Relaxed structures from a DFT study of an N vacancy near the interface of Si3N4 on the polar faces of Al0.25Ga0.75N

They can include metastable forms and reference structures, such as a clean host or a free molecule. Learned potentials proposed many of the starting structures, and made any amorphous part.

A periodic cell (Al20Ga55H21N145Si50, charge +3), relaxed in r2SCAN:
291
Lattice="11.4786 0 0 -0.4415 11.4701 0 -0.3003 -0.2072 23.7841" pbc="T T T"
H 7.29 10.304 0.007
N 10.199 1.199 0.468
N 0.044 6.631 0.531
N 9.171 4.407 0.676
N 6.991 1.981 0.791
N 3.839 2.714 0.825
N 0.751 3.519 0.838
N 6.089 5.028 0.757
N 2.125 8.901 0.832
N 10.563 9.683 0.812
N 4.311 11.074 0.761
N 8.302 7.37 0.915
N 5.243 8.043 0.901
N 1.639 0.426 0.965
N 3.094 5.802 0.968
N 7.469 10.42 0.994
Ga 8.745 2.501 1.253
Ga 10.132 7.864 1.336
Al 9.247 10.965 1.316
Ga 6.543 0.269 1.427
Ga 3.381 0.895 1.442
Al 0.388 1.69 1.366
Ga 5.689 3.196 1.405
Ga 10.946 4.869 1.406
Ga 1.776 7.063 1.387
Al 0.833 10.177 1.416
Ga 2.573 4.076 1.463
Ga 7.835 5.575 1.45
Al 4.779 6.276 1.453
Ga 6.986 8.634 1.546
Ga 3.904 9.33 1.497
N 8.787 2.519 3.25
N 9.223 10.941 3.229
N 0.355 1.757 3.271
N 10.96 4.849 3.311
N 10.099 7.847 3.289
N 0.857 10.085 3.318
N 6.524 0.211 3.367
N 3.484 0.958 3.38
N 5.659 3.324 3.354
N 2.572 4.065 3.402
N 7.818 5.551 3.367
N 4.812 6.331 3.367
N 1.731 7.116 3.367
N 6.942 8.617 3.45
N 3.891 9.326 3.417
Ga 1.678 0.449 3.935
Ga 10.09 1.242 3.947
Ga 6.994 2.016 3.938
Al 3.035 5.836 3.941
Ga 10.539 9.654 3.934
Ga 3.9 2.758 3.99
Ga 0.795 3.523 3.973
Ga 9.194 4.293 3.958
Al 6.083 5.062 3.978
Ga -0.044 6.613 3.997
Ga 8.326 7.348 3.98
Al 5.21 8.086 4.016
Al 2.132 8.865 4
Ga 7.452 10.436 3.974
Ga 4.341 11.147 4.035
N 1.682 0.468 5.899
N 10.088 1.237 5.896
N 6.979 1.967 5.903
N 3.882 2.759 5.93
N 0.763 3.553 5.925
N 9.242 4.31 5.905
N 6.094 5.052 5.862
N 2.983 5.853 5.858
N -0.043 6.568 5.945
N 8.326 7.368 5.915
N 5.18 8.136 5.895
N 2.15 8.86 5.9
N 10.527 9.659 5.884
N 7.413 10.462 5.924
N 4.357 11.138 5.984
Al 6.538 0.221 6.529
Ga 8.753 2.51 6.515
Ga 5.659 3.268 6.532
Ga 2.556 4.06 6.528
Al 10.969 4.814 6.531
Ga 7.864 5.568 6.501
Ga 4.761 6.329 6.52
Al 1.703 7.106 6.502
Ga 10.1 7.883 6.537
Ga 6.967 8.649 6.505
Al 3.88 9.373 6.522
Ga 9.204 10.925 6.544
Ga 3.441 0.971 6.564
Ga 0.373 1.746 6.565
Ga 0.818 10.153 6.558
N 6.521 0.226 8.434
N 10.973 4.809 8.434
N 7.811 5.569 8.442
N 1.697 7.109 8.396
N 3.902 9.341 8.415
N 3.406 1.013 8.531
N 0.404 1.714 8.541
N 8.745 2.517 8.46
N 5.615 3.294 8.493
N 2.592 4.017 8.491
N 4.804 6.326 8.482
N 10.085 7.924 8.485
N 6.931 8.632 8.456
N 0.827 10.206 8.539
N 9.204 10.928 8.499
Ga 9.179 4.325 9.035
Al 6.089 5.045 9.041
Ga -0.068 6.623 9.048
Ga 8.301 7.371 9.024
Al 5.202 8.102 9.019
Ga 4.294 11.145 9.049
Ga 10.073 1.251 9.112
Ga 6.969 2.009 9.081
Al 3.882 2.768 9.094
Ga 0.821 3.532 9.134
Ga 2.995 5.827 9.084
Ga 2.133 8.871 9.113
Ga 7.419 10.42 9.064
Al 1.702 0.469 9.176
Ga 10.54 9.7 9.197
N 6.104 5.017 10.939
N 5.18 8.099 10.915
N 3.884 2.776 11.006
N 9.164 4.335 10.97
N 2.928 5.855 11.042
N -0.067 6.675 10.988
N 8.32 7.396 10.955
N 7.423 10.423 11.027
N 4.242 11.06 11.002
N 1.679 0.478 11.127
N 10.052 1.318 11.063
N 7.025 1.99 11.058
N 0.792 3.52 11.146
N 2.151 8.821 11.088
N 10.534 9.763 11.242
Ga 6.459 0.174 11.55
Ga 10.936 4.887 11.531
Ga 4.751 6.281 11.526
Ga 6.951 8.625 11.524
Al 8.764 2.597 11.583
Ga 5.662 3.242 11.609
Ga 7.825 5.633 11.584
Al 3.898 9.281 11.596
Ga 3.481 0.984 11.68
Al 0.329 1.732 11.664
Al 1.635 7.09 11.676
Ga 10.051 7.931 11.663
Ga 9.114 11.047 11.744
Ga 2.582 4.068 11.758
Ga 0.92 10.133 11.865
H 0.194 1.558 13.247
H 3.909 1.179 13.315
N 6.088 -0.043 13.376
N 8.901 2.973 13.403
N 4.953 6.106 13.432
N 6.901 8.286 13.423
N 10.74 5.236 13.472
N 7.999 5.779 13.539
N 1.346 7.162 13.56
N 9.897 7.847 13.636
N 4.004 8.693 13.558
N 5.577 3.142 13.691
N 2.967 4.244 13.658
N 9.01 0.003 13.787
N 1.532 9.835 13.826
H 6.554 3.359 13.919
H -0.06 4.571 13.876
Si 9.102 4.587 13.958
Si 8.273 7.422 14.042
Si 5.412 7.616 14.022
H 4.222 9.625 13.951
Si -0.257 6.85 14.14
Si 4.59 4.63 14.191
Si 5.511 1.296 14.346
H 0.411 2.691 14.252
Si 2.345 8.355 14.322
H 9.304 10.982 14.338
Si 6.94 11.178 14.449
Si 8.793 1.718 14.545
N 0.536 3.404 14.994
N 7.202 1.366 15.089
Si 2.175 3.859 15.114
Si 0.865 10.622 15.111
N 1.501 0.829 15.357
N 9.203 4.375 15.634
N 10.654 10.665 15.594
N 4.642 0.417 15.742
N 3.373 2.71 15.696
N 5.668 7.63 15.725
N 6.595 10.149 15.741
N 10.047 1.845 15.755
N 4.764 4.793 15.921
N -0.265 6.746 15.9
Si 10.584 3.449 16.006
N 2.792 8.059 16.02
Si -0.125 0.849 16.123
Si 3.017 1.139 16.126
H 9.126 5.207 16.207
Si 7.09 8.536 16.165
N 2.015 5.196 16.261
Si 4.376 7.925 16.742
Si 4.586 3.301 16.805
N 1.317 10.083 16.758
Si 5.295 10.842 16.75
H 6.449 2 16.874
Si 3.523 5.356 17.039
Si 0.555 5.571 17.003
Si -0.311 10.315 17.215
Si 10.576 7.514 17.255
Si 2.528 9.193 17.444
N 4.266 9.564 17.392
N 5.727 2.305 17.537
N -0.385 4.135 17.472
H 6.865 6.054 17.625
N 2.622 1.334 17.777
N -0.126 0.413 17.885
N 4.087 6.682 17.927
N 7.138 8.735 17.925
N 10.443 9.032 17.938
N 6.885 0.092 18.001
N 3.558 3.966 18.032
N 9.464 6.48 17.998
H 2.057 0.61 18.194
N 0.461 6.783 18.368
H 8.674 2.139 18.602
Si 7.958 6.026 18.608
Si 7.42 10.334 18.69
Si 2.715 2.709 18.78
Si 10.052 3.857 18.906
Si 5.945 1.257 18.988
N 9.6 2.205 19.012
N 8.381 4.465 19.177
N 2.062 8.849 19.177
Si 10.362 0.711 19.304
Si 10.519 6.434 19.408
N 9.004 10.682 19.384
Si 6.513 8.118 19.519
Si 4.288 6.28 19.642
Si 10.145 9.347 19.635
N 5.008 -0.076 19.79
N 1.354 3.013 19.824
Si 1.581 7.283 19.782
N 10.978 4.904 19.941
N 3.859 2.279 19.953
N 5.425 4.908 19.997
N 2.517 5.849 20.022
N 7.51 6.866 20.073
N 4.902 7.924 20.083
N 6.668 9.736 20.125
N 6.432 2.493 20.186
N 9.9 7.789 20.233
N 2.163 0.311 20.343
Si 7.128 4.07 20.276
Si 1.175 4.62 20.487
Si 1.734 10.063 20.468
Si 3.8 0.727 20.635
Si 4.919 3.364 20.596
Si 4.805 9.732 20.632
N -0.005 9.883 20.621
Si 1.148 1.583 20.904
N 11.003 0.944 21
H -0.336 10.722 21.116
N 0.698 7.328 21.376
Si 8.669 7.374 21.352
H 0.196 8.22 21.392
N 3.16 9.867 21.516
Si 7.265 10.099 21.747
N 8.373 0.286 21.995
N 7.351 4.331 22.017
N 4.515 3.642 22.248
N 0.805 4.817 22.191
N 9.556 6.012 22.194
N 8.19 8.75 22.183
N 5.548 10.148 22.225
H 7.568 0.826 22.334
N 4.09 0.934 22.313
Si 9.809 1.259 22.384
N 1.677 2.277 22.397
N 10.115 3.037 22.375
H 5.463 6.138 22.376
Si -0.155 6.22 22.517
Si 8.957 4.393 22.693
Si 5.767 4.753 22.792
Si 4.072 10.821 22.801
Si 3.44 2.402 22.892
Si 0.373 3.335 22.902
H 1.905 8.674 23.596
H 10.211 9.451 23.572
H 7.933 7.323 23.691
H 4.977 7.896 23.664

A periodic cell (Al20Ga55H21N145Si50, charge +3), relaxed in r2SCAN:
291
Lattice="11.4786 0 0 -0.4415 11.4701 0 -0.3003 -0.2072 23.7841" pbc="T T T"
H 7.259 10.316 0.006
N 10.199 1.204 0.465
N 0.034 6.622 0.558
N 9.173 4.41 0.677
N 6.989 1.983 0.799
N 3.836 2.717 0.826
N 0.746 3.524 0.834
N 6.087 5.032 0.768
N 2.123 8.899 0.833
N 10.561 9.682 0.81
N 4.301 11.08 0.758
N 8.302 7.373 0.906
N 5.24 8.045 0.9
N 1.639 0.427 0.971
N 3.09 5.804 0.97
N 7.465 10.421 0.989
Ga 8.747 2.504 1.25
Ga 10.128 7.865 1.343
Al 9.246 10.967 1.31
Ga 6.537 0.268 1.427
Ga 3.383 0.899 1.444
Al 0.386 1.695 1.362
Ga 5.686 3.2 1.407
Ga 10.943 4.87 1.416
Ga 1.772 7.064 1.395
Al 0.831 10.174 1.414
Ga 2.569 4.075 1.464
Ga 7.838 5.578 1.452
Al 4.778 6.28 1.456
Ga 6.986 8.632 1.541
Ga 3.901 9.332 1.494
N 8.792 2.516 3.246
N 9.227 10.938 3.224
N 0.362 1.754 3.267
N 10.965 4.845 3.318
N 10.103 7.845 3.292
N 0.862 10.083 3.316
N 6.528 0.208 3.366
N 3.49 0.956 3.381
N 5.664 3.322 3.356
N 2.578 4.064 3.402
N 7.825 5.551 3.367
N 4.817 6.33 3.367
N 1.739 7.113 3.372
N 6.947 8.614 3.444
N 3.897 9.325 3.415
Ga 1.685 0.446 3.935
Ga 10.096 1.238 3.944
Ga 7 2.012 3.939
Al 3.043 5.833 3.947
Ga 10.545 9.652 3.934
Ga 3.906 2.756 3.993
Ga 0.803 3.52 3.974
Ga 9.199 4.29 3.959
Al 6.089 5.061 3.979
Ga -0.037 6.611 4
Ga 8.331 7.347 3.983
Al 5.217 8.084 4.016
Al 2.141 8.864 4.002
Ga 7.457 10.432 3.971
Ga 4.347 11.143 4.039
N 1.698 0.461 5.896
N 10.101 1.229 5.891
N 6.99 1.959 5.904
N 3.897 2.753 5.931
N 0.78 3.546 5.923
N 9.253 4.304 5.903
N 6.106 5.049 5.862
N 3.001 5.848 5.862
N -0.028 6.563 5.946
N 8.337 7.364 5.914
N 5.193 8.131 5.894
N 2.167 8.855 5.901
N 10.541 9.654 5.882
N 7.425 10.456 5.92
N 4.372 11.13 5.988
Al 6.553 0.213 6.534
Ga 8.766 2.502 6.511
Ga 5.674 3.264 6.534
Ga 2.572 4.054 6.529
Al 10.985 4.806 6.524
Ga 7.876 5.564 6.501
Ga 4.779 6.328 6.53
Al 1.722 7.1 6.503
Ga 10.112 7.877 6.537
Ga 6.978 8.644 6.51
Al 3.898 9.364 6.532
Ga 9.214 10.918 6.542
Ga 3.457 0.964 6.566
Ga 0.389 1.738 6.56
Ga 0.835 10.146 6.557
N 6.544 0.212 8.441
N 10.997 4.796 8.423
N 7.83 5.563 8.438
N 1.728 7.1 8.396
N 3.929 9.327 8.427
N 3.43 1.003 8.531
N 0.429 1.701 8.531
N 8.765 2.506 8.453
N 5.637 3.289 8.494
N 2.618 4.009 8.491
N 4.832 6.325 8.493
N 10.104 7.914 8.482
N 6.947 8.625 8.456
N 0.854 10.194 8.534
N 9.218 10.917 8.495
Ga 9.2 4.318 9.019
Al 6.113 5.039 9.049
Ga -0.041 6.61 9.03
Ga 8.314 7.367 9.027
Ga 10.097 1.239 9.099
Ga 6.989 1.999 9.078
Al 3.906 2.758 9.094
Ga 0.845 3.518 9.124
Ga 3.027 5.819 9.087
Al 5.233 8.098 9.054
Ga 2.161 8.861 9.12
Ga 7.438 10.4 9.083
Ga 4.315 11.133 9.058
Al 1.727 0.456 9.172
Ga 10.564 9.695 9.186
N 9.192 4.325 10.946
N 8.338 7.39 10.949
N 10.087 1.306 11.043
N 3.915 2.764 11.006
N 6.136 5.01 10.95
N 2.976 5.841 11.047
N -0.024 6.654 10.962
N 5.228 8.097 10.963
N 7.447 10.398 11.05
N 4.266 11.046 11.009
N 1.709 0.46 11.12
N 7.048 1.979 11.055
N 0.825 3.501 11.135
N 2.187 8.807 11.1
N 10.563 9.759 11.215
Ga 6.483 0.16 11.547
Ga 10.964 4.869 11.502
Al 8.796 2.583 11.553
Ga 5.69 3.236 11.607
Ga 7.866 5.628 11.579
Ga 4.794 6.277 11.558
Ga 10.087 7.917 11.608
Ga 7.001 8.602 11.624
Al 3.931 9.271 11.629
Ga 3.505 0.97 11.688
Al 0.36 1.714 11.654
Ga 2.612 4.053 11.745
Al 1.672 7.068 11.661
Ga 9.145 11.041 11.737
Ga 0.938 10.117 11.861
H 0.251 1.516 13.24
H 3.904 1.17 13.306
N 6.113 -0.039 13.379
N 8.949 2.955 13.358
N 10.778 5.197 13.436
N 8.06 5.769 13.524
N 5.01 6.099 13.465
N 1.399 7.101 13.547
N 9.974 7.827 13.528
N 6.994 8.278 13.562
N 4.032 8.668 13.626
N 9.046 0.029 13.737
N 5.588 3.146 13.719
N 2.984 4.239 13.659
H -0.027 4.528 13.835
N 1.516 9.777 13.838
H 6.564 3.377 13.941
Si 9.142 4.557 13.925
H 4.229 9.605 14.016
Si -0.223 6.82 14.087
Si 8.404 7.385 14.091
Si 5.483 7.598 14.109
H 0.422 2.636 14.241
Si 4.598 4.635 14.215
Si 5.576 1.32 14.346
Si 2.344 8.321 14.317
H 9.342 11.012 14.311
Si 7.001 11.191 14.411
Si 8.837 1.726 14.519
N 0.54 3.352 14.98
N 7.245 1.388 15.067
Si 2.145 3.887 15.107
Si 0.812 10.481 15.159
N 1.547 0.672 15.437
N 10.57 10.684 15.473
N 9.187 4.306 15.593
N 4.674 0.498 15.739
N 10.077 1.831 15.743
N 3.309 2.735 15.724
N -0.401 6.786 15.829
N 5.567 7.587 15.816
N 6.699 10.278 15.77
N 4.707 4.814 15.95
Si 10.594 3.436 15.999
Si -0.108 0.814 16.103
Si 3.035 1.134 16.134
N 2.645 8.002 16.075
H 9.017 5.088 16.21
N 1.944 5.238 16.2
Si 9.626 7.562 16.571
Si 6.382 8.859 16.594
Si 5.385 11.045 16.732
Si 4.53 3.336 16.839
Si 4.18 8.005 16.811
N 1.016 9.77 16.781
H 6.454 2.138 16.932
Si 0.462 5.698 16.898
Si 3.427 5.39 17.034
Si -0.602 10.205 17.101
N 4.798 9.519 17.268
N 11.085 4.207 17.427
Si 1.608 8.405 17.523
N 5.689 2.364 17.575
H 6.803 6.038 17.71
N 10.101 8.904 17.742
N -0.204 0.325 17.826
N 2.609 1.331 17.788
N 9.386 6.424 17.853
N 6.95 0.202 18.04
N 3.463 3.994 18.035
N 3.938 6.713 17.966
N 7.25 8.74 18.045
H 2.036 0.586 18.163
N 0.706 6.925 18.241
H 8.762 2.206 18.584
Si 7.941 6.007 18.643
Si 7.421 10.39 18.747
Si 2.653 2.718 18.796
Si 10.101 3.942 18.896
Si 5.957 1.297 19.017
N 9.689 2.265 19
Si 10.599 6.628 19.076
N 8.399 4.463 19.224
N 2.038 8.767 19.237
Si 10.373 0.725 19.279
N 8.993 10.714 19.39
Si 10.079 9.321 19.475
Si 6.539 8.138 19.591
Si 4.281 6.296 19.661
N 5 -0.037 19.777
N 1.276 3.031 19.82
N -0.425 5.125 19.79
N 3.802 2.325 19.981
N 5.418 4.925 19.989
Si 1.643 7.274 20.033
N 7.531 6.868 20.108
N 9.941 7.776 20.131
N 4.911 7.933 20.094
N 6.406 2.513 20.218
N 2.558 5.844 20.184
N 6.645 9.779 20.16
N 2.145 0.335 20.337
Si 7.131 4.074 20.302
N -0.039 9.904 20.421
Si 1.704 10.083 20.399
Si 1.14 4.658 20.471
Si 3.783 0.749 20.63
Si 4.894 3.394 20.602
Si 4.798 9.762 20.628
Si 1.126 1.597 20.914
H -0.402 10.727 20.924
N 10.995 0.939 21.004
Si 8.736 7.373 21.309
N 0.704 7.403 21.528
H 0.176 8.277 21.456
N 3.141 9.894 21.477
Si 7.275 10.107 21.766
N 8.362 0.3 22.003
N 7.344 4.339 22.036
N 8.25 8.766 22.133
N 0.749 4.826 22.169
N 9.561 6.023 22.197
N 5.533 10.146 22.241
H 7.556 0.843 22.332
N 4.079 0.945 22.31
N 4.511 3.659 22.26
Si 9.804 1.262 22.376
N 1.67 2.296 22.397
N 10.104 3.044 22.362
H 5.462 6.147 22.387
Si -0.181 6.231 22.548
Si 8.954 4.407 22.693
Si 5.764 4.763 22.806
Si 4.056 10.829 22.795
Si 3.434 2.415 22.89
Si 0.36 3.346 22.897
H 1.894 8.661 23.596
H 10.198 9.446 23.57
H 7.945 7.313 23.678
H 4.973 7.898 23.663

A periodic cell (Al20Ga55H21N145Si50, charge -2, net moment 1 μB), relaxed in r2SCAN:
291
Lattice="11.4786 0 0 -0.4415 11.4701 0 -0.3003 -0.2072 23.7841" pbc="T T T"
H 7.269 10.315 0.001
N 10.208 1.196 0.463
N 0.055 6.63 0.526
N 9.176 4.407 0.668
N 6.992 1.981 0.767
N 3.839 2.716 0.816
N 0.758 3.517 0.825
N 6.098 5.028 0.756
N 2.125 8.899 0.825
N 10.563 9.68 0.807
N 4.317 11.076 0.756
N 1.64 0.416 0.929
N 3.106 5.803 0.933
N 8.303 7.372 0.907
N 5.243 8.04 0.894
N 7.468 10.423 0.987
Ga 8.744 2.495 1.238
Al 0.406 1.676 1.343
Ga 10.145 7.851 1.318
Al 9.249 10.969 1.298
Ga 6.542 0.281 1.415
Ga 3.365 0.893 1.417
Ga 5.692 3.189 1.387
Ga 2.581 4.094 1.444
Ga 10.954 4.871 1.39
Ga 7.843 5.572 1.438
Al 4.767 6.266 1.438
Ga 1.793 7.046 1.364
Al 0.838 10.187 1.398
Ga 6.987 8.634 1.529
Ga 3.901 9.332 1.477
N 8.778 2.516 3.249
N 9.219 10.936 3.217
N 0.352 1.751 3.259
N 5.651 3.32 3.346
N 10.957 4.84 3.304
N 10.094 7.839 3.28
N 0.853 10.073 3.308
N 6.518 0.205 3.361
N 3.483 0.953 3.367
N 2.567 4.054 3.393
N 7.814 5.547 3.361
N 4.814 6.327 3.362
N 1.729 7.11 3.36
N 6.935 8.613 3.438
N 3.885 9.318 3.404
Ga 1.675 0.442 3.91
Ga 10.087 1.241 3.93
Ga 6.989 2.013 3.928
Ga 9.194 4.285 3.949
Al 3.029 5.826 3.917
Ga 10.536 9.647 3.919
Ga 3.892 2.752 3.979
Ga 0.793 3.514 3.962
Al 6.078 5.054 3.964
Ga -0.043 6.604 3.981
Ga 8.323 7.343 3.968
Al 5.204 8.077 4.002
Al 2.125 8.852 3.984
Ga 7.448 10.434 3.961
Ga 4.334 11.143 4.021
N 6.085 5.038 5.849
N 2.974 5.841 5.843
N 1.677 0.456 5.885
N 10.081 1.223 5.886
N 6.966 1.953 5.899
N 3.874 2.747 5.923
N 0.756 3.542 5.919
N 9.236 4.299 5.902
N -0.048 6.553 5.934
N 8.314 7.356 5.906
N 5.167 8.127 5.881
N 2.142 8.847 5.887
N 10.519 9.647 5.872
N 7.403 10.454 5.916
N 4.349 11.126 5.973
Al 6.525 0.21 6.525
Ga 8.743 2.494 6.506
Ga 5.647 3.254 6.529
Ga 2.547 4.048 6.525
Al 10.964 4.801 6.524
Ga 7.853 5.552 6.492
Ga 4.749 6.314 6.505
Al 1.696 7.092 6.492
Ga 10.094 7.869 6.525
Ga 6.955 8.64 6.496
Al 3.867 9.365 6.511
Ga 0.809 10.142 6.549
Ga 9.196 10.912 6.537
Ga 3.433 0.96 6.561
Ga 0.366 1.734 6.557
N 6.504 0.213 8.427
N 8.73 2.495 8.449
N 10.965 4.793 8.422
N 7.791 5.543 8.428
N 1.687 7.094 8.385
N 6.909 8.619 8.44
N 3.881 9.33 8.398
N 3.392 0.997 8.526
N 0.392 1.699 8.532
N 5.597 3.277 8.487
N 2.581 4.003 8.489
N 4.787 6.307 8.461
N 10.076 7.907 8.465
N 0.814 10.189 8.525
N 9.19 10.908 8.49
Ga 9.171 4.305 9.027
Al 6.067 5.027 9.041
Ga -0.08 6.607 9.05
Ga 8.287 7.351 9.002
Al 5.175 8.084 9.004
Ga 10.061 1.23 9.109
Ga 6.953 1.995 9.089
Al 3.867 2.751 9.107
Ga 0.808 3.517 9.143
Ga 2.981 5.814 9.098
Ga 2.118 8.855 9.12
Ga 7.402 10.407 9.068
Ga 4.28 11.128 9.064
Al 1.687 0.45 9.173
Ga 10.528 9.678 9.204
N 9.159 4.302 10.948
N 6.07 4.994 10.928
N 8.299 7.366 10.905
N 5.134 8.076 10.874
N 3.866 2.757 11.005
N 2.903 5.844 11.046
N -0.084 6.657 10.978
N 7.404 10.409 11.022
N 4.231 11.039 11.006
N 1.65 0.45 11.096
N 10.038 1.29 11.053
N 7.01 1.976 11.062
N 0.775 3.499 11.147
N 2.131 8.805 11.089
N 10.52 9.737 11.233
Ga 10.92 4.876 11.55
Ga 6.917 8.586 11.491
Ga 6.439 0.154 11.581
Al 8.759 2.573 11.585
Ga 5.635 3.221 11.63
Ga 7.807 5.606 11.56
Ga 4.732 6.271 11.551
Al 3.882 9.256 11.605
Ga 3.441 0.959 11.717
Al 0.317 1.705 11.66
Al 1.605 7.077 11.705
Ga 10.008 7.902 11.674
Ga 2.565 4.054 11.79
Ga 9.104 11.016 11.754
Ga 0.902 10.116 11.889
H 0.202 1.51 13.238
H 3.673 1.087 13.286
N 6.848 8.264 13.326
N 6.123 -0.004 13.418
N 8.941 2.931 13.396
N 4.935 6.106 13.444
N 10.723 5.241 13.475
N 7.967 5.707 13.464
N 1.295 7.188 13.574
N 9.816 7.827 13.589
N 3.988 8.685 13.553
N 5.569 3.123 13.73
N 2.929 4.252 13.661
N 9.061 -0.013 13.793
N 1.543 9.848 13.844
H 6.539 3.396 13.927
H -0.07 4.592 13.895
Si 9.091 4.566 13.937
H 4.198 9.617 13.949
Si 5.422 7.62 14.04
Si 8.17 7.371 14.052
Si 4.533 4.645 14.206
Si -0.326 6.897 14.176
H 0.419 2.676 14.29
Si 2.333 8.348 14.343
H 9.348 10.95 14.339
Si 5.648 1.318 14.462
Si 6.998 11.141 14.47
Si 8.862 1.7 14.569
N 0.528 3.415 14.996
N 7.29 1.35 15.149
Si 2.158 3.894 15.131
Si 0.915 10.639 15.15
N 1.528 0.847 15.381
N 9.173 4.34 15.611
N 3.375 2.731 15.714
N 5.728 7.647 15.729
N 10.713 10.646 15.65
N 4.708 0.433 15.767
N 10.099 1.843 15.787
N 6.737 10.092 15.756
N 4.703 4.835 15.933
N -0.426 6.88 15.917
Si 10.597 3.481 16.026
N 2.831 8.066 16.024
Si 3.054 1.161 16.147
Si 7.353 8.419 16.146
Si -0.086 0.832 16.179
H 9.076 5.167 16.19
N 1.937 5.262 16.25
Si 4.443 7.926 16.738
Si 5.382 10.788 16.747
Si 4.55 3.346 16.833
Si 9.78 7.867 16.844
N 1.417 10.136 16.789
H 6.441 2.062 16.884
Si 3.442 5.407 17.044
Si 0.475 5.803 16.997
Si -0.221 10.271 17.272
N 4.322 9.556 17.399
N 11.056 4.242 17.459
Si 2.583 9.179 17.465
N 5.726 2.361 17.555
H 6.839 6.068 17.698
N 2.662 1.357 17.8
N -0.073 0.398 17.919
N 4.076 6.704 17.945
N 6.925 0.093 18.002
N 3.513 4.016 18.048
N 9.418 6.541 17.951
N 7.133 8.71 17.963
N 10.603 8.965 18.009
H 2.181 0.596 18.251
H 8.741 2.163 18.542
N 0.652 6.727 18.464
Si 7.969 6.039 18.644
Si 7.448 10.308 18.687
Si 2.69 2.748 18.787
Si 10.07 3.915 18.902
Si 5.982 1.26 18.968
N 9.647 2.232 18.996
N 8.371 4.458 19.166
Si 10.589 6.559 19.223
N 2.129 8.869 19.209
Si 10.382 0.718 19.298
N 9.03 10.682 19.385
Si 6.533 8.118 19.534
Si 10.209 9.344 19.629
Si 4.299 6.286 19.665
N 5.02 -0.042 19.788
N 1.3 3.039 19.799
Si 1.641 7.271 19.798
N 10.934 5.004 19.931
N 3.8 2.335 20.005
N 5.451 4.911 20.006
N 2.603 5.864 20.136
N 7.521 6.865 20.118
N 4.925 7.928 20.117
N 6.679 9.75 20.136
N 6.424 2.489 20.191
N 9.941 7.793 20.226
Si 7.128 4.07 20.264
N 2.182 0.325 20.353
Si 1.132 4.666 20.452
Si 1.763 10.071 20.476
Si 3.814 0.762 20.632
Si 4.922 3.378 20.597
Si 4.829 9.742 20.634
N 0.031 9.896 20.658
Si 1.159 1.608 20.889
N 11.019 0.958 20.995
H -0.298 10.729 21.153
Si 8.713 7.38 21.332
N 0.756 7.358 21.43
H 0.245 8.243 21.424
N 3.19 9.884 21.531
Si 7.298 10.105 21.741
N 8.396 0.294 21.995
N 7.367 4.321 22.014
N 0.789 4.824 22.171
N 9.56 6.029 22.221
N 8.23 8.761 22.18
N 5.575 10.168 22.234
H 7.591 0.832 22.339
N 4.107 0.95 22.315
N 4.542 3.651 22.259
Si 9.836 1.26 22.373
N 1.694 2.303 22.378
N 10.123 3.04 22.374
H 5.5 6.144 22.383
Si -0.143 6.241 22.491
Si 8.971 4.406 22.679
Si 5.79 4.753 22.786
Si 4.091 10.836 22.792
Si 3.446 2.42 22.877
Si 0.386 3.347 22.884
H 1.896 8.666 23.587
H 10.208 9.449 23.566
H 7.944 7.322 23.68
H 4.972 7.886 23.656
